Relaxed surfaces of Au2Ag5In5S12O48 (P2/m)

Miller indices refer to the conventional cell with roughly a = 8.5 Å, b = 15.9 Å, c = 7.7 Å, beta = 93.9°. A slab's termination, or an adsorbate's site, needn't be the most stable one. Unless it was free, the lattice is the bulk crystal's, which may come from another functional.

A (10-1) slab (10 Ag, 4 Au, 10 In, 96 O and 24 S atoms), relaxed in r2SCAN with the first 63 atoms held:
144
Lattice="10.8181 0 0 0 15.8749 0 0 0 25.5006" pbc="T T F"
O 1.197 1.538 10.371
O 9.897 2.669 10.428
O 1.112 3.944 10.405
O 1.112 11.931 10.405
O 9.897 13.205 10.428
O 1.197 14.337 10.371
S 0.511 7.937 10.632
S 0.444 2.705 10.91
S 0.444 13.17 10.91
In 2.4 0 11.235
Ag 7.809 2.867 11.235
In 2.4 5.477 11.235
Ag 7.809 7.937 11.235
In 2.4 10.398 11.235
Ag 7.809 13.008 11.235
S 4.356 2.705 11.56
S 4.356 13.17 11.56
S 4.289 7.937 11.838
O 5.721 2.669 12.042
O 0.865 7.937 12.04
O 5.721 13.205 12.042
O 3.603 1.538 12.099
O 3.688 3.944 12.065
O 3.688 11.931 12.065
O 3.603 14.337 12.099
O 5.697 7.937 12.173
O 0.561 2.675 12.388
O 0.561 13.2 12.388
O 3.641 6.713 12.462
O 3.641 9.162 12.462
O 1.262 0 13.038
O 1.195 5.345 13.063
O 1.195 10.53 13.063
O 9.02 4.171 13.233
O 8.966 6.597 13.224
O 8.966 9.278 13.224
O 9.02 11.704 13.233
O 8.855 1.207 13.254
O 6.935 5.352 13.258
O 6.935 10.523 13.258
O 8.855 14.668 13.254
O 6.78 0 13.356
S 8.168 0 13.805
S 8.28 5.348 13.784
S 8.28 10.527 13.784
Au 4.8 0 14.154
In 10.209 2.633 14.154
Ag 4.8 5.24 14.154
Au 10.209 7.937 14.154
Ag 4.8 10.635 14.154
In 10.209 13.242 14.154
S 1.431 0 14.503
S 1.319 5.348 14.524
S 1.319 10.527 14.524
O 2.82 0 14.953
O 0.744 1.207 15.054
O 0.58 4.171 15.076
O 2.664 5.352 15.051
O 0.634 6.597 15.084
O 0.634 9.278 15.084
O 2.664 10.523 15.051
O 0.58 11.704 15.076
O 0.744 14.668 15.054
O 7.375 0 6.749
O 7.175 5.401 7.054
O 7.175 10.474 7.054
O 4.072 1.209 7.403
O 4.246 4.171 7.398
O 4.132 6.591 7.419
O 4.132 9.284 7.419
O 4.246 11.704 7.398
O 4.072 14.666 7.403
O 1.998 0 7.452
O 2.127 5.297 7.513
O 2.127 10.578 7.513
S 3.382 0 7.935
S 3.497 5.332 7.979
S 3.497 10.543 7.979
Au 10.807 0 8.051
S 7.487 0 8.173
In 5.354 2.652 8.337
Au 5.41 7.937 8.262
In 5.354 13.223 8.337
Ag 0.007 5.258 8.399
Ag 0.007 10.617 8.399
S 7.337 5.364 8.473
S 7.337 10.51 8.473
O 8.864 0 8.732
O 6.818 1.214 8.805
O 6.818 14.661 8.805
O 8.696 5.41 9.005
O 8.696 10.465 9.005
O 6.687 4.129 9.088
O 6.687 11.746 9.088
O 6.631 6.579 9.153
O 6.631 9.296 9.153
O 3.505 0 9.408
O 3.644 5.306 9.447
O 3.644 10.569 9.447
O 1.163 6.716 10.007
O 1.163 9.158 10.007
O 4.231 2.655 10.088
O 4.231 13.22 10.088
O 9.923 7.937 10.291
O 3.942 7.937 10.428
O 8.399 5.349 15.244
O 8.399 10.525 15.244
O 8.29 0 15.272
O 6.177 3.593 15.659
O 6.177 12.282 15.659
O 9.081 2.543 15.915
O 9.081 13.332 15.915
O 5.721 6.702 16.229
O 8.608 7.937 16.172
O 5.721 9.173 16.229
O 3.669 7.937 16.417
O 3.999 2.895 16.481
O 3.999 12.98 16.481
S 5.422 2.963 16.783
S 5.422 12.912 16.783
S 5.059 7.937 16.874
O 5.889 1.55 17.02
Ag 1.881 2.86 16.967
In 7.138 5.31 17.036
In 7.138 10.565 17.036
Ag 1.881 13.015 16.967
O 5.889 14.325 17.02
In 7.343 0 17.142
Ag 1.54 7.937 17.131
S 9.263 2.661 17.392
S 9.263 13.214 17.392
S 8.844 7.937 17.606
O 10.658 2.679 17.793
O 8.575 3.884 17.843
O 8.575 11.991 17.843
O 10.658 13.196 17.793
O 8.607 1.458 18.005
O 5.721 3.835 17.961
O 10.252 7.937 17.998
O 5.721 12.04 17.961
O 8.607 14.416 18.005
O 8.176 6.717 18.209
O 8.176 9.158 18.209
O 5.267 7.937 18.292

A (001) slab (10 Ag, 4 Au, 10 In, 96 O and 24 S atoms), relaxed in r2SCAN with the first 56 atoms held:
144
Lattice="8.3848 0 0 0 15.8749 0 0 0 29.4651" pbc="T T F"
O 6.003 0 11.468
O 8.336 1.538 12.424
O 8.336 14.337 12.424
O 0.037 3.944 12.459
O 4.094 4.171 12.456
O 4.127 6.597 12.499
O 4.127 9.278 12.499
O 4.094 11.704 12.456
O 0.037 11.931 12.459
S 5.104 0 12.638
O 4.227 1.207 12.555
S 0.868 2.705 12.562
S 5.009 5.348 12.575
S 5.009 10.527 12.575
S 0.868 13.17 12.562
O 4.227 14.668 12.555
O 8.111 6.713 12.712
S 0.626 7.937 12.714
O 8.111 9.162 12.712
O 5.788 0 13.927
O 1.512 2.669 13.858
O 5.608 5.352 13.889
O 1.403 7.937 13.935
O 5.608 10.523 13.889
O 1.512 13.205 13.858
Au 7.765 0 14.733
Ag 3.572 2.867 14.733
Ag 7.765 5.24 14.733
Ag 3.572 7.937 14.733
Ag 7.765 10.635 14.733
Ag 3.572 13.008 14.733
O 1.357 0 15.538
O 5.741 7.937 15.53
O 5.633 2.669 15.607
O 1.537 5.352 15.576
O 1.537 10.523 15.576
O 5.633 13.205 15.607
S 2.041 0 16.827
O 7.418 6.713 16.753
S 6.519 7.937 16.751
O 7.418 9.162 16.753
O 2.917 1.207 16.91
S 6.277 2.705 16.903
S 2.136 5.348 16.89
S 2.136 10.527 16.89
S 6.277 13.17 16.903
O 2.917 14.668 16.91
O 7.193 1.538 17.041
O 7.108 3.944 17.007
O 3.051 4.171 17.01
O 3.018 6.597 16.966
O 3.018 9.278 16.966
O 3.051 11.704 17.01
O 7.108 11.931 17.007
O 7.193 14.337 17.041
O 1.142 0 17.997
Ag 4.38 12.09 7.408
Ag 5.279 6.205 7.757
O 6.335 8.13 8.007
O 2.446 10.721 7.977
O 2.027 5.603 8.139
O 6.173 13.235 8.091
O 6.911 2.077 8.153
O 5.706 4.085 8.225
O 1.878 15.831 8.235
Au 0.207 1.076 8.338
S 6.548 3.247 9.039
O 7.889 6.715 9.199
S 7.139 8.022 9.231
O 8.115 9.159 9.238
O 3.302 4.017 9.415
S 2.627 5.339 9.403
O 3.479 9.114 9.389
S 2.829 10.482 9.358
S 6.866 13.189 9.375
O 3.492 14.538 9.385
O 3.628 1.065 9.504
O 7.793 3.89 9.509
O 7.682 11.967 9.49
O 7.781 14.375 9.453
S 2.712 15.792 9.473
O 3.78 6.369 9.634
O 3.89 11.493 9.706
O 5.865 2.692 10.243
O 1.787 10.584 10.374
O 6.385 8.065 10.479
O 5.948 13.272 10.536
O 1.769 5.429 10.599
O 1.867 15.802 10.685
In 3.87 2.657 10.949
In 8.061 5.514 10.942
In 8.069 10.399 10.944
Au 3.861 7.9 10.974
In 3.895 13.202 11.009
In 8.096 15.843 10.975
O 1.805 2.653 11.416
O 5.936 5.333 11.436
O 1.813 13.19 11.42
O 1.353 7.961 11.459
O 5.947 10.558 11.454
O 5.334 2.677 18.044
O 1.216 5.385 18.034
O 5.775 7.938 17.993
O 1.209 10.492 18.032
O 5.326 13.219 18.038
In 3.255 2.634 18.457
In 7.475 5.441 18.471
Au 3.282 7.911 18.509
In 7.457 10.434 18.468
In 7.471 0.014 18.567
In 3.278 13.203 18.563
O 5.366 10.518 18.886
O 1.196 2.779 18.975
O 5.386 5.294 18.982
O 1.245 13.209 19.108
O 5.435 0.06 19.153
O 3.287 0.954 19.743
O 7.547 12.185 19.727
O 3.431 6.385 19.908
O 7.525 6.936 19.93
O 3.461 11.537 19.913
O 7.775 1.609 20.037
O 3.673 3.992 20.088
O 7.857 4.031 20.103
S 4.442 5.29 20.109
O 3.753 9.127 20.068
S 4.473 10.467 20.059
S 0.19 13.195 20.15
O 7.915 14.531 20.149
S 4.376 0.001 20.18
S 0.299 2.767 20.155
O 3.781 14.518 20.182
O 1.309 7.963 20.327
O 7.693 9.332 20.262
S 8.307 7.998 20.672
O 5.144 10.554 21.341
O 1.009 2.759 21.429
O 5.048 5.414 21.421
O 4.794 0.402 21.512
O 0.645 12.848 21.481
Ag 3.183 2.191 21.896
Ag 7.345 11.052 21.949
Ag 7.26 5.562 22.033
O 8.003 7.812 22.095

A (011) slab (10 Ag, 4 Au, 10 In, 96 O and 24 S atoms), relaxed in r2SCAN with the first 69 atoms held:
144
Lattice="8.3848 0 0 0.62 17.5713 0 0 0 29.897" pbc="T T F"
O 5.741 3.6 11.677
O 5.952 15.338 11.694
S 2.136 0.678 11.796
O 4.227 10.956 11.874
Ag 7.765 6.379 12.113
In 3.882 15.106 12.085
O 7.418 1.969 12.257
O 3.018 1.774 12.4
O 1.512 9.077 12.425
S 5.104 12.011 12.467
O 1.813 14.95 12.512
O 1.208 0.188 12.82
S 6.519 3.077 12.78
O 1.537 5.916 12.827
O 4.227 13.137 12.909
O 8.336 13.492 12.933
Ag 3.572 8.523 13.13
In 7.455 0.105 13.305
O 7.418 4.182 13.308
O 3.018 4.196 13.549
O 5.788 11.458 13.632
S 0.868 14.488 13.558
O 5.937 17.353 13.675
O 5.792 2.538 13.916
S 2.136 5.357 14.016
O 5.633 8.326 14.005
O 8.422 15.651 13.996
O 4.094 15.858 14.09
Au 3.262 2.328 14.359
Au 7.765 11.113 14.359
O 3.051 6.369 14.628
O 7.108 6.575 14.723
O 1.512 13.9 14.713
S 5.009 16.87 14.702
O 0.732 2.117 14.803
O 1.208 4.873 15.043
O 1.357 10.768 15.087
O 3.507 0.46 15.17
S 6.277 7.739 15.161
O 7.491 0.473 15.411
In 7.455 4.55 15.414
Ag 3.572 13.703 15.588
O 7.193 8.734 15.785
O 2.917 9.089 15.81
S 8.391 1.578 15.939
O 5.317 4.467 15.898
O 5.608 16.31 15.892
O 5.331 7.277 16.206
O 3.507 2.881 16.319
S 2.041 10.215 16.252
O 5.633 13.15 16.294
O 7.491 2.686 16.461
In 3.262 7.12 16.633
Ag 7.765 15.848 16.606
O 2.917 11.27 16.844
S 4.389 3.977 16.923
O 0.783 1.055 17.041
O 1.193 6.888 17.025
O 7.193 11.513 17.104
O 3.474 5.092 17.319
O 1.142 9.714 17.308
O 7.802 5.296 17.419
O 1.537 15.587 17.416
S 6.277 12.626 17.48
Ag 2.952 0.713 17.762
In 7.455 9.499 17.762
S 0.248 6.371 18.044
O 4.988 3.41 18.108
O 7.108 13.702 18.104
O 6.27 11.477 7.162
O 0.567 6.441 7.741
O 7.867 9.785 7.854
O 2.436 13.947 8.14
S 6.939 10.91 8.277
Au 0.642 14.839 8.666
O 7.974 4.461 8.782
O 5.983 7.365 8.825
S 0.685 5.437 8.88
In 7.956 7.983 8.88
O 1.987 4.819 8.993
O 7.79 11.901 9.007
O 3.734 12.146 8.979
O 6.012 10.278 9.291
S 2.936 13.327 9.4
O 6.078 16.771 9.678
O 4.473 5.855 9.915
O 3.975 8.199 9.907
In 4.014 10.269 9.896
S 5.083 7.153 10.018
O 7.439 14.78 9.979
Ag 8.263 2.759 10.128
O 0.43 6.371 10.072
O 3.812 14.289 10.103
O 1.908 9.98 10.158
O 1.87 12.89 10.328
O 1.521 1.255 10.621
O 8.189 8.997 10.733
S 6.766 16.018 10.662
In 8.092 12.844 10.877
Ag 3.318 4.182 10.991
O 5.811 7.402 11.263
S 0.947 9.765 11.282
O 7.853 16.761 11.345
O 6.022 12.47 11.405
O 3.647 17.131 11.408
O 0.421 11.068 11.759
O 5.406 9.305 18.28
O 7.734 7.491 18.439
O 3.165 14.094 18.399
O 5.327 12.129 18.498
O 3.752 7.595 18.675
S 2.117 15.118 18.654
In 3.247 11.937 18.862
O 0.93 5.861 19.219
S 4.394 8.814 19.24
O 3.324 9.87 19.318
O 1.192 11.806 19.305
O 2.76 16.367 19.259
Ag 8.311 1.175 19.458
O 1.96 2.169 19.574
O 1.167 14.604 19.64
Ag 2.828 4.719 19.698
O 6.88 16.173 19.737
O 7.84 10.203 19.766
O 3.885 0.733 19.996
In 7.575 14.054 20.18
S 0.415 11.131 20.398
O 4.89 8.572 20.58
S 2.912 1.836 20.679
O 5.56 13.794 20.686
Au 4.147 16.476 20.735
O 3.621 12.392 20.936
O 3.748 2.992 20.952
O 8.01 12.228 21.061
S 7.116 16.631 21.149
O 7.152 0.348 21.209
O 1.233 10.473 21.386
S 4.442 13.477 21.595
O 3.563 14.728 21.577
O 2.29 1.184 21.799
O 7.875 15.527 21.795
Ag 3.492 10.085 21.878
O 5.773 16.712 21.893
O 4.79 13.083 22.916
